Relaxed point defects in Sn2CPO6 (P21/c)

Each is one defect in a periodic cell, named by the atoms that it adds and removes. Nearby atoms may have rearranged, and its site needn't be the most stable one. Unless it was free, the lattice is the bulk crystal's, which may come from another functional.

Sn in place of one O atom (C16O95P16Sn33, charge +2), loosely relaxed in r2SCAN:
160
Lattice="9.5046 -5.8989 -0.1027 9.5046 5.8989 -0.1027 2.6075 0 22.0721" pbc="T T T"
O 16.41 -1.275 0.089
C 11.563 -2.414 0.342
O 7.11 -1.252 0.274
O 11.899 -1.203 0.251
C 6.578 3.412 0.299
C 11.495 3.478 0.322
C 6.752 -2.454 0.379
O 2.376 -1.222 0.365
O 10.704 -2.862 1.144
O 10.601 3.043 1.095
O 5.854 -2.875 1.157
O 5.784 2.953 1.161
Sn 10.397 -5.112 1.437
Sn 10.359 0.77 1.442
Sn 15.093 0.778 1.422
Sn 5.608 0.696 1.512
O 16.972 0.973 2.327
O 7.48 0.97 2.398
O 12.216 1.011 2.376
O 2.731 0.942 2.517
O 9.555 -4.04 3.432
O 9.55 1.851 3.421
O 14.293 1.879 3.401
O 4.81 1.821 3.529
P 8.041 -4.328 3.724
P 8.034 1.565 3.702
P 12.775 1.605 3.676
Sn 15.037 -2.027 3.848
P 3.296 1.542 3.812
Sn 10.314 -2.009 3.925
Sn 10.268 3.91 3.886
Sn 5.553 -1.993 3.992
O 7.424 2.927 4.046
O 12.166 2.966 4.021
O 7.431 -2.966 4.072
O 12.19 -2.995 4.055
O 7.868 0.545 4.83
O 12.61 0.581 4.802
O 17.394 0.554 4.752
O 3.131 0.521 4.939
O 14.853 -2.407 5.923
O 10.027 3.465 5.928
O 5.322 -2.437 6.039
O 10.068 -2.429 5.982
O 10.511 -0.044 6.738
O 15.256 -0.017 6.703
O 5.766 -0.062 6.827
Sn 17.167 0.918 6.832
O 1.011 -0.084 6.869
Sn 7.651 0.915 6.912
Sn 12.385 0.924 6.869
P 14.659 -1.384 7.042
Sn 2.887 0.874 7.006
P 9.904 -1.404 7.107
P 9.867 4.459 7.081
P 5.162 -1.426 7.178
O 17.866 -1.132 7.246
O 13.13 -1.127 7.293
O 8.393 -1.12 7.383
O 3.645 -1.15 7.453
O 10.484 -1.983 8.406
O 15.183 -1.964 8.363
O 10.417 3.814 8.36
O 5.73 -2.028 8.47
Sn 12.387 -2.293 9.248
Sn 12.26 3.582 9.307
Sn 7.584 -2.21 9.439
Sn 7.514 3.63 9.427
O 16.91 0.011 9.636
O 12.156 -0.067 9.733
O 7.34 0.046 9.724
O 2.502 -0.071 9.752
C 11.187 -5.536 10.494
C 11.245 0.342 10.498
C 6.402 0.472 10.457
C 16.072 0.461 10.461
O 10.816 1.527 10.526
O 6.003 1.661 10.509
O 10.884 -4.315 10.624
O 15.748 1.673 10.576
O 6.099 -1.729 11.328
O 15.679 -1.74 11.277
O 10.773 4.051 11.27
O 10.992 -1.838 11.448
C 5.689 -0.539 11.375
C 15.381 -0.528 11.412
C 10.494 5.266 11.442
C 10.592 -0.647 11.489
O 4.749 -0.118 12.1
O 19.209 -0.158 12.198
O 14.564 -0.044 12.244
Sn 9.375 2.115 12.207
Sn 14.242 2.262 12.244
O 9.703 -0.182 12.257
Sn 9.709 -3.716 12.433
Sn 14.179 -3.747 12.372
O 6.516 1.771 13.399
O 11.097 2.062 13.428
O 11.494 -4.136 13.473
O 15.849 2.309 13.609
O 13.167 1.13 14.442
O 4.067 0.996 14.61
O 8.553 1.163 14.651
P 11.7 1.481 14.707
P 12.077 -4.685 14.783
P 7.002 1.307 14.771
Sn 13.937 -0.883 14.896
Sn 4.663 -1.15 15.046
O 15.714 0.209 15.035
P 16.014 1.717 15.028
Sn 9.202 -0.811 15.054
O 6.547 -0.117 15.147
O 11.049 0.201 15.23
Sn 9.937 4.248 15.16
O 11.503 5.739 15.213
Sn 8.991 -4.158 15.625
O 6.648 2.354 15.831
O 11.56 2.63 15.774
O 11.894 -3.648 15.911
O 15.157 2.521 16.041
O 18.353 -0.178 16.712
O 13.754 -0.471 17.016
O 4.435 -0.724 17.129
O 8.964 -0.591 17.154
O 9.536 3.47 17.381
O 9.364 -3.076 17.536
O 14.11 -2.875 17.853
P 18.228 -1.216 17.856
Sn 6.572 2.153 17.928
Sn 11.714 -3.883 17.998
Sn 11.31 2.259 17.985
P 8.704 -1.756 18.112
O 16.786 -1.696 18.091
P 13.534 -1.457 18.149
Sn 15.688 1.975 18.076
O 7.197 -2.024 18.265
O 12.012 -1.777 18.334
O 13.876 2.956 18.349
O 11.925 4.334 18.34
P 13.475 4.451 18.278
O 18.779 -0.661 19.158
O 9.279 -1.438 19.488
O 14.037 -0.876 19.468
O 4.475 -0.698 19.616
Sn 11.021 -0.764 20.468
Sn 15.82 -0.581 20.54
O 10.58 2.95 20.487
O 15.648 2.962 20.644
Sn 10.95 5.27 20.558
O 15.722 -2.925 20.657
Sn 6.298 -0.593 20.657
O 11.054 -3.047 20.855
C 9.802 2.439 21.349
C 14.784 2.49 21.434
C 10.084 -3.469 21.546
C 14.872 -3.397 21.459
O 9.491 1.233 21.455
O 14.428 1.288 21.51
O 19.154 1.251 21.477
O 5.036 1.292 21.672

Sn in place of one O atom (C16O95P16Sn33, charge +4), loosely relaxed in r2SCAN:
160
Lattice="9.5046 -5.8989 -0.1027 9.5046 5.8989 -0.1027 2.6075 0 22.0721" pbc="T T T"
O 16.422 -1.299 0.104
C 11.532 -2.458 0.328
O 7.186 -1.259 0.307
O 11.877 -1.246 0.256
C 6.574 3.389 0.292
C 6.801 -2.46 0.375
C 11.527 3.435 0.352
O 2.45 -1.276 0.453
O 10.651 -2.903 1.105
O 5.767 2.934 1.14
O 10.61 3.009 1.098
O 5.907 -2.878 1.152
Sn 15.098 0.773 1.433
Sn 10.386 -5.155 1.483
Sn 10.348 0.749 1.478
Sn 5.583 0.69 1.587
O 16.99 0.964 2.31
O 7.489 1.002 2.396
O 12.231 1.004 2.362
O 2.753 0.983 2.484
O 9.568 -4.053 3.424
O 9.573 1.855 3.421
O 14.314 1.876 3.375
O 4.828 1.841 3.509
P 8.048 -4.322 3.704
P 8.053 1.588 3.698
P 12.797 1.59 3.663
Sn 15.078 -1.995 3.832
P 3.307 1.578 3.784
Sn 5.572 -1.985 3.931
Sn 10.318 -2.004 3.877
Sn 10.31 3.911 3.878
O 7.451 -2.951 4.032
O 12.211 -2.957 4.028
O 12.191 2.945 4.03
O 7.461 2.955 4.048
O 17.38 0.571 4.741
O 7.881 0.565 4.823
O 12.652 0.552 4.778
O 3.135 0.553 4.906
O 10.06 -2.433 5.928
O 14.881 -2.4 5.896
O 10.045 3.502 5.93
O 5.358 -2.384 5.989
O 10.526 -0.055 6.697
O 15.249 -0.007 6.7
O 0.986 -0.016 6.813
O 5.781 0.004 6.779
Sn 12.408 0.9 6.833
Sn 17.142 0.95 6.794
Sn 2.867 0.943 6.944
Sn 7.677 0.948 6.883
P 14.683 -1.393 7.026
P 5.185 -1.364 7.112
P 9.916 -1.414 7.057
P 9.876 4.522 7.054
O 17.868 -1.104 7.242
O 13.152 -1.153 7.29
O 3.656 -1.097 7.374
O 8.403 -1.12 7.352
O 15.233 -1.978 8.336
O 5.732 -1.961 8.418
O 10.485 -2.014 8.351
O 10.441 3.931 8.356
Sn 12.358 3.629 9.118
Sn 12.383 -2.315 9.193
Sn 7.632 -2.235 9.282
Sn 7.606 3.645 9.331
O 12.141 -0.1 9.663
O 7.408 -0.007 9.748
O 16.945 -0.032 9.661
O 2.647 -0.04 9.771
C 16.03 0.408 10.399
C 11.27 -5.537 10.463
C 11.278 0.335 10.46
C 6.518 0.417 10.526
O 10.926 1.55 10.509
O 15.712 1.631 10.458
O 10.903 -4.326 10.555
O 6.163 1.627 10.601
O 6.09 -1.789 11.328
O 15.599 -1.767 11.256
C 15.231 -0.558 11.299
O 10.945 4.057 11.293
O 10.884 -1.845 11.356
C 10.567 5.259 11.399
C 5.787 -0.57 11.459
C 10.59 -0.625 11.457
Sn 14.104 2.336 11.79
O 14.296 -0.07 11.977
Sn 14.295 -3.63 12.148
O 19.187 -0.191 12.064
Sn 9.589 -3.72 12.209
Sn 9.655 2.262 12.161
O 4.941 -0.09 12.256
O 9.785 -0.099 12.272
O 11.464 2.017 13.395
O 11.215 -4.081 13.518
O 6.526 2.04 13.48
O 15.336 2.165 13.502
P 11.719 -4.782 14.777
O 13.385 1.212 14.817
P 11.834 1.546 14.79
P 14.988 1.455 14.794
O 15.577 0.053 14.851
O 3.737 1.133 14.938
O 8.513 1.39 14.897
P 6.968 1.577 14.863
O 11.245 5.559 14.894
Sn 14.355 -1.678 15.06
Sn 9.241 -0.638 15.059
Sn 4.61 -0.892 15.15
O 11.174 0.26 15.234
Sn 9.752 4.076 15.17
O 6.411 0.228 15.307
O 11.563 2.697 15.795
Sn 8.887 -4.082 15.932
O 6.567 2.71 15.886
O 11.103 -4.006 16.003
O 15.371 2.31 15.981
O 18.362 -0.152 16.758
O 14.009 -0.856 16.963
O 4.394 -0.588 17.248
O 9.067 -0.603 17.177
O 9.56 3.505 17.438
O 9.432 -3.062 17.8
P 18.275 -1.174 17.931
O 14.21 -3.082 18.109
Sn 15.74 1.999 18.136
Sn 6.705 2.156 18.078
Sn 11.328 2.286 18.076
O 7.22 -1.989 18.223
P 8.726 -1.683 18.195
P 13.616 -1.651 18.21
O 16.844 -1.662 18.199
O 13.922 2.974 18.232
Sn 11.53 -3.919 18.297
O 12.08 -1.881 18.276
P 13.501 4.466 18.341
O 11.952 4.321 18.437
O 18.863 -0.588 19.193
O 14.044 -0.906 19.467
O 9.206 -1.276 19.577
O 4.506 -0.791 19.728
O 10.571 2.951 20.472
Sn 10.975 -0.65 20.561
Sn 15.804 -0.594 20.606
O 15.652 2.934 20.64
O 10.999 -3.011 20.737
O 15.721 -2.963 20.664
Sn 10.998 5.25 20.658
Sn 6.321 -0.593 20.778
C 9.799 2.423 21.334
O 9.503 1.212 21.425
O 19.18 1.254 21.436
C 14.784 2.457 21.426
C 10.084 -3.462 21.493
C 14.861 -3.44 21.456
O 14.397 1.263 21.467
O 5.025 1.25 21.667

Sn in place of one O atom (C16O95P16Sn33, charge -2), loosely relaxed in r2SCAN:
160
Lattice="9.5046 -5.8989 -0.1027 9.5046 5.8989 -0.1027 2.6075 0 22.0721" pbc="T T T"
O 6.648 -1.318 0.055
O 12.102 -0.928 0.053
C 11.58 -2.2 0.214
C 6.475 -2.546 0.27
O 16.73 -1.287 0.253
O 2.769 -1.017 0.405
C 6.833 3.422 0.442
C 12.059 3.63 0.431
Sn 10.786 0.709 0.919
Sn 10.458 -5.241 1.134
Sn 9.677 -2.374 1.082
O 5.746 -3.038 1.183
O 5.957 3.003 1.249
O 11.328 3.108 1.306
Sn 15.223 0.574 1.374
Sn 5.583 0.767 1.475
O 17.033 0.873 2.413
O 12.222 0.675 2.479
O 7.42 0.843 2.463
O 2.631 0.928 2.543
O 14.264 1.701 3.474
O 9.486 1.789 3.494
O 4.728 1.784 3.56
P 12.761 1.356 3.729
P 8.002 1.467 3.737
P 3.222 1.454 3.833
P 7.962 -4.477 3.879
O 9.484 -4.236 3.904
Sn 14.982 -2.089 3.905
Sn 10.288 3.743 3.859
Sn 5.448 -2.165 3.954
Sn 10.223 -2.223 4.128
O 12.109 2.689 4.117
O 7.319 2.795 4.115
O 7.321 -3.106 4.183
O 12.123 -3.121 4.229
O 17.095 0.378 4.848
O 3.113 0.385 4.936
O 7.841 0.443 4.881
O 12.651 0.357 4.897
O 14.791 -2.414 6.012
O 9.997 3.438 6.009
O 5.231 -2.445 6.068
O 10.077 -2.481 6.233
O 5.695 -0.06 6.836
O 10.453 -0.028 6.822
O 10.417 5.825 6.797
O 15.158 -0.04 6.892
Sn 7.577 0.924 6.899
Sn 12.375 0.891 6.899
Sn 17.073 0.859 6.886
Sn 2.804 0.888 6.956
P 9.819 4.449 7.126
P 5.071 -1.416 7.182
P 14.567 -1.431 7.155
P 9.845 -1.366 7.251
O 17.807 -1.173 7.312
O 13.046 -1.172 7.399
O 8.319 -1.098 7.433
O 3.56 -1.127 7.464
O 10.384 3.876 8.44
O 5.631 -2 8.489
O 15.114 -2.045 8.453
O 10.366 -1.84 8.617
Sn 12.219 3.687 9.409
Sn 7.465 -2.225 9.466
Sn 12.237 -2.23 9.483
Sn 7.476 3.619 9.471
O 16.802 0.01 9.642
O 7.263 0.048 9.745
O 2.485 0.075 9.776
O 12.129 0.058 9.781
C 15.908 0.461 10.412
C 11.102 -5.382 10.455
O 10.729 -4.186 10.538
C 6.364 0.485 10.516
C 11.198 0.501 10.51
O 10.791 1.687 10.54
O 15.53 1.656 10.476
O 5.983 1.678 10.588
O 15.601 -1.729 11.299
O 10.799 4.218 11.322
O 6.068 -1.711 11.386
O 10.897 -1.679 11.442
C 15.219 -0.535 11.36
C 10.42 5.412 11.4
C 5.679 -0.52 11.459
C 10.495 -0.491 11.455
O 14.318 -0.091 12.124
O 19.034 -0.049 12.078
O 4.78 -0.083 12.229
O 9.559 -0.043 12.175
Sn 14.095 -3.693 12.413
Sn 14.125 2.185 12.402
Sn 9.354 -3.666 12.496
Sn 9.363 2.239 12.451
O 11.213 -3.949 13.409
O 15.967 1.923 13.351
O 6.439 1.956 13.441
O 11.213 2.03 13.412
O 13.283 1.098 14.414
O 8.514 1.11 14.463
O 18.023 1.107 14.451
O 3.776 1.103 14.576
P 11.762 -4.518 14.728
P 11.767 1.371 14.687
P 16.497 1.378 14.691
P 7.001 1.383 14.752
Sn 9.247 -0.923 14.892
Sn 13.996 -0.944 14.925
Sn 18.763 -0.93 14.875
O 11.157 -0.015 14.919
O 15.896 0.009 15.038
O 20.661 0.01 14.95
Sn 4.499 -0.934 15.084
O 6.4 0.014 15.095
O 11.568 -3.493 15.837
O 16.283 2.421 15.775
O 11.591 2.329 15.857
O 6.821 2.404 15.865
O 13.606 -0.453 16.915
O 18.646 -0.542 16.925
O 9.106 -0.366 16.891
O 4.251 -0.467 17.123
O 14.219 -2.772 17.683
O 9.486 -2.731 17.714
O 9.533 2.956 17.772
O 14.264 3.091 17.844
Sn 16.195 2.211 17.938
Sn 11.299 -3.783 17.959
P 18.4 -1.593 18.021
P 8.839 -1.367 18.029
Sn 11.414 2.015 17.969
Sn 6.544 2.104 17.979
P 13.555 -1.445 18.095
O 16.881 -1.852 18.166
O 7.328 -1.645 18.154
P 13.6 4.432 18.181
O 12.075 -1.808 18.417
O 12.095 4.086 18.408
O 14.16 -0.782 19.319
O 9.334 -0.72 19.319
O 18.909 -1.034 19.352
O 4.592 -0.816 19.575
Sn 16.002 -0.687 20.418
O 10.511 -3.03 20.486
Sn 11.193 5.154 20.5
Sn 11.003 -0.767 20.584
Sn 6.377 -0.237 20.602
O 16.029 3.256 20.579
O 15.753 -2.875 20.656
O 10.97 2.86 20.761
C 9.801 -3.522 21.411
C 15.274 2.735 21.446
C 14.813 -3.198 21.516
O 19.124 1.148 21.515
O 14.958 1.51 21.492
O 9.695 1.229 21.634
C 10.088 2.419 21.55
O 4.995 1.413 21.695

Sn in place of one O atom (C16O95P16Sn33, charge +3, atomic moments summing to 0.7 μB), loosely relaxed in r2SCAN:
160
Lattice="9.5046 -5.8989 -0.1027 9.5046 5.8989 -0.1027 2.6075 0 22.0721" pbc="T T T"
O 16.395 -1.289 0.08
C 11.546 -2.43 0.345
O 7.139 -1.255 0.287
O 11.882 -1.217 0.256
C 6.564 3.396 0.288
C 11.495 3.464 0.331
C 6.777 -2.458 0.38
O 2.383 -1.237 0.381
O 10.692 -2.877 1.15
O 10.599 3.031 1.101
O 5.878 -2.876 1.156
O 5.774 2.939 1.154
Sn 15.093 0.787 1.442
Sn 10.388 -5.128 1.468
Sn 10.347 0.763 1.477
Sn 5.593 0.687 1.55
O 16.973 0.964 2.342
O 7.477 0.975 2.408
O 12.214 1.008 2.386
O 2.73 0.943 2.525
O 9.555 -4.05 3.444
O 9.549 1.847 3.434
O 14.294 1.88 3.398
O 4.809 1.821 3.527
P 8.04 -4.331 3.735
P 8.031 1.571 3.711
P 12.777 1.602 3.684
Sn 15.044 -2.021 3.837
P 3.295 1.542 3.819
Sn 10.314 -2.016 3.929
Sn 10.273 3.908 3.894
Sn 5.561 -1.991 3.988
O 12.166 2.959 4.039
O 7.434 -2.967 4.08
O 12.189 -2.999 4.075
O 7.429 2.937 4.051
O 7.859 0.553 4.84
O 12.625 0.574 4.807
O 17.392 0.554 4.767
O 3.143 0.515 4.943
O 14.857 -2.401 5.909
O 10.015 3.47 5.939
O 5.329 -2.433 6.037
O 10.047 -2.431 5.987
O 10.504 -0.042 6.731
O 15.25 -0.011 6.708
O 5.759 -0.053 6.832
Sn 17.154 0.931 6.832
O 1.005 -0.075 6.87
Sn 7.641 0.928 6.912
Sn 12.381 0.915 6.864
P 14.66 -1.385 7.031
Sn 2.886 0.875 6.996
P 9.901 -1.401 7.108
P 9.87 4.467 7.089
P 5.163 -1.422 7.174
O 13.13 -1.139 7.289
O 17.869 -1.128 7.279
O 8.39 -1.114 7.406
O 3.642 -1.156 7.453
O 15.185 -1.977 8.347
O 10.486 -1.977 8.405
O 10.43 3.828 8.368
O 5.728 -2.024 8.467
Sn 12.4 -2.317 9.201
Sn 12.293 3.576 9.273
Sn 7.589 -2.196 9.404
Sn 7.534 3.648 9.373
O 16.88 0.001 9.638
O 12.194 -0.098 9.738
O 7.311 0.047 9.738
O 2.546 -0.084 9.769
C 11.2 -5.555 10.482
C 11.273 0.312 10.486
C 16.032 0.447 10.452
C 6.398 0.463 10.5
O 10.85 1.502 10.5
O 10.885 -4.333 10.59
O 6.008 1.658 10.566
O 15.71 1.663 10.553
O 15.626 -1.748 11.28
O 10.785 4.035 11.27
O 10.977 -1.867 11.428
O 6.089 -1.739 11.356
C 5.7 -0.543 11.433
C 15.328 -0.534 11.405
C 10.482 5.249 11.417
C 10.592 -0.669 11.469
O 19.16 -0.171 12.133
Sn 9.424 2.129 12.125
O 9.7 -0.191 12.223
O 4.796 -0.103 12.191
O 14.503 -0.039 12.222
Sn 14.245 2.292 12.188
Sn 9.674 -3.706 12.319
Sn 14.221 -3.681 12.305
O 6.514 1.851 13.419
O 11.143 2.03 13.378
O 11.386 -4.133 13.496
O 15.912 2.236 13.531
O 13.205 1.172 14.504
O 8.557 1.207 14.678
P 11.71 1.467 14.682
P 11.928 -4.8 14.761
O 3.94 0.995 14.754
P 7.006 1.385 14.786
Sn 13.897 -0.873 14.893
P 16.064 1.627 14.921
Sn 9.191 -0.78 15.043
O 15.764 0.137 14.993
O 11.35 5.589 14.995
Sn 4.675 -1.082 15.067
Sn 9.83 4.075 15.099
O 6.522 -0.024 15.178
O 11.072 0.158 15.156
O 11.475 2.609 15.739
Sn 9.12 -4.1 15.805
O 6.68 2.451 15.838
O 11.512 -3.903 15.984
O 15.437 2.503 16.013
O 18.393 -0.087 16.729
O 13.771 -0.445 17.002
O 4.405 -0.662 17.14
O 8.987 -0.587 17.147
O 9.548 3.542 17.365
O 9.36 -3.064 17.628
O 14.116 -2.855 17.823
P 18.262 -1.139 17.863
Sn 6.633 2.214 17.94
Sn 11.293 2.282 17.996
Sn 11.906 -3.899 18.134
P 8.712 -1.71 18.146
O 16.814 -1.609 18.076
P 13.539 -1.427 18.137
Sn 15.751 2.008 18.143
O 13.917 2.958 18.242
O 7.201 -1.967 18.296
O 12.022 -1.766 18.314
P 13.496 4.448 18.271
O 11.948 4.317 18.358
O 18.827 -0.604 19.164
O 9.283 -1.364 19.512
O 14.058 -0.863 19.451
O 4.502 -0.736 19.623
Sn 11.011 -0.721 20.518
O 10.548 2.951 20.458
O 15.695 -2.929 20.649
Sn 15.815 -0.584 20.585
O 15.628 2.956 20.632
Sn 10.964 5.258 20.612
Sn 6.312 -0.586 20.696
O 11.059 -3.033 20.83
C 9.786 2.428 21.332
O 9.495 1.217 21.442
C 14.773 2.478 21.432
C 10.102 -3.468 21.534
C 14.852 -3.409 21.455
O 14.42 1.276 21.506
O 19.181 1.25 21.469
O 5.016 1.28 21.661

Sn in place of one O atom (C16O95P16Sn33, charge -1, atomic moments summing to 0.6 μB), loosely relaxed in r2SCAN:
160
Lattice="9.5046 -5.8989 -0.1027 9.5046 5.8989 -0.1027 2.6075 0 22.0721" pbc="T T T"
O 6.642 -1.316 0.043
O 12.116 -0.97 0.116
C 11.537 -2.201 0.222
C 6.455 -2.539 0.26
O 16.747 -1.283 0.266
O 2.616 -1.025 0.378
C 11.88 3.632 0.378
C 6.849 3.426 0.453
Sn 10.834 0.702 0.99
Sn 9.649 -2.395 1.102
Sn 10.527 -5.263 1.242
O 5.723 -3.027 1.17
O 11.094 3.104 1.198
O 5.97 3.006 1.255
Sn 15.236 0.582 1.401
Sn 5.622 0.765 1.474
O 7.468 0.844 2.446
O 12.316 0.769 2.44
O 17.06 0.906 2.4
O 2.713 0.941 2.539
O 14.316 1.75 3.518
O 9.531 1.778 3.491
O 4.783 1.8 3.583
P 12.803 1.436 3.728
P 8.039 1.463 3.729
O 9.533 -4.232 3.847
P 3.279 1.478 3.849
P 8.004 -4.46 3.869
Sn 15.043 -2.073 3.912
Sn 10.263 3.763 3.887
Sn 5.517 -2.122 3.99
O 12.143 2.783 4.042
Sn 10.252 -2.221 4.095
O 7.376 2.806 4.097
O 7.393 -3.081 4.188
O 12.155 -3.094 4.201
O 17.153 0.397 4.839
O 3.142 0.414 4.945
O 7.867 0.443 4.872
O 12.62 0.435 4.878
O 14.819 -2.416 6.003
O 10.018 3.429 6.004
O 5.261 -2.445 6.077
O 10.072 -2.461 6.167
O 5.71 -0.059 6.841
O 10.473 -0.031 6.822
O 10.446 5.813 6.791
O 15.183 -0.043 6.875
Sn 7.595 0.914 6.904
Sn 12.385 0.89 6.916
Sn 17.099 0.86 6.892
Sn 2.828 0.879 6.989
P 14.587 -1.43 7.145
P 9.837 4.444 7.126
P 5.091 -1.417 7.193
P 9.853 -1.371 7.223
O 17.827 -1.176 7.302
O 13.065 -1.168 7.377
O 8.333 -1.102 7.426
O 3.578 -1.134 7.461
O 15.122 -2.046 8.447
O 10.398 3.86 8.433
O 5.643 -2.001 8.501
O 10.375 -1.891 8.568
Sn 12.221 3.675 9.427
Sn 7.47 -2.226 9.484
Sn 12.229 -2.234 9.473
Sn 7.47 3.616 9.486
O 16.8 0.01 9.641
O 7.265 0.052 9.744
O 2.486 0.065 9.776
O 12.101 0.052 9.755
C 15.91 0.463 10.414
C 11.107 -5.388 10.458
O 10.739 -4.191 10.542
C 6.368 0.489 10.517
C 11.183 0.499 10.497
O 10.79 1.69 10.542
O 15.538 1.66 10.484
O 5.985 1.682 10.59
O 15.596 -1.729 11.296
O 10.801 4.212 11.323
O 6.074 -1.708 11.389
O 10.871 -1.686 11.411
C 10.483 -0.493 11.443
C 15.219 -0.533 11.361
C 10.425 5.407 11.404
C 5.686 -0.516 11.461
O 14.321 -0.089 12.127
O 19.043 -0.051 12.085
O 4.789 -0.078 12.234
O 9.563 -0.041 12.181
Sn 14.095 -3.687 12.403
Sn 9.364 2.241 12.448
Sn 14.126 2.187 12.4
Sn 9.353 -3.665 12.483
O 11.202 -3.931 13.417
O 15.962 1.933 13.363
O 6.432 1.973 13.448
O 11.206 2.03 13.42
O 13.274 1.101 14.432
O 8.504 1.115 14.468
O 18.017 1.108 14.463
O 3.764 1.115 14.583
P 11.752 -4.504 14.731
P 11.759 1.379 14.697
P 16.494 1.384 14.698
P 6.992 1.389 14.753
Sn 9.237 -0.917 14.877
Sn 13.989 -0.935 14.933
Sn 18.757 -0.925 14.867
O 11.143 -0.001 14.955
O 20.648 0.027 14.963
Sn 4.482 -0.922 15.057
O 6.38 0.027 15.101
O 15.884 0.023 15.057
O 11.56 -3.475 15.841
O 16.285 2.432 15.784
O 11.585 2.348 15.863
O 6.815 2.413 15.87
O 18.619 -0.558 16.933
O 9.046 -0.39 16.886
O 13.618 -0.468 16.95
O 4.23 -0.491 17.114
O 14.2 -2.802 17.72
O 9.454 -2.748 17.723
O 9.509 2.937 17.775
O 14.232 3.061 17.837
Sn 11.279 -3.806 17.939
Sn 16.167 2.186 17.913
P 18.387 -1.608 18.027
P 8.804 -1.385 18.028
Sn 11.394 1.996 17.954
Sn 6.536 2.082 17.957
P 13.551 -1.466 18.12
O 16.868 -1.867 18.201
O 7.296 -1.664 18.206
P 13.578 4.407 18.164
O 12.058 -1.816 18.437
O 12.071 4.073 18.414
O 9.311 -0.725 19.312
O 18.905 -1.054 19.359
O 14.153 -0.82 19.36
O 4.584 -0.85 19.562
Sn 16.012 -0.729 20.414
O 10.513 -3.04 20.484
Sn 11.008 -0.79 20.512
Sn 6.37 -0.267 20.53
Sn 11.192 5.124 20.475
O 15.998 3.245 20.63
O 15.733 -2.911 20.696
O 10.997 2.85 20.779
C 9.779 -3.524 21.396
C 14.766 -3.219 21.515
O 19.094 1.151 21.497
O 14.925 1.496 21.527
C 15.202 2.727 21.45
O 9.701 1.232 21.637
C 10.105 2.417 21.563
O 4.899 1.417 21.674
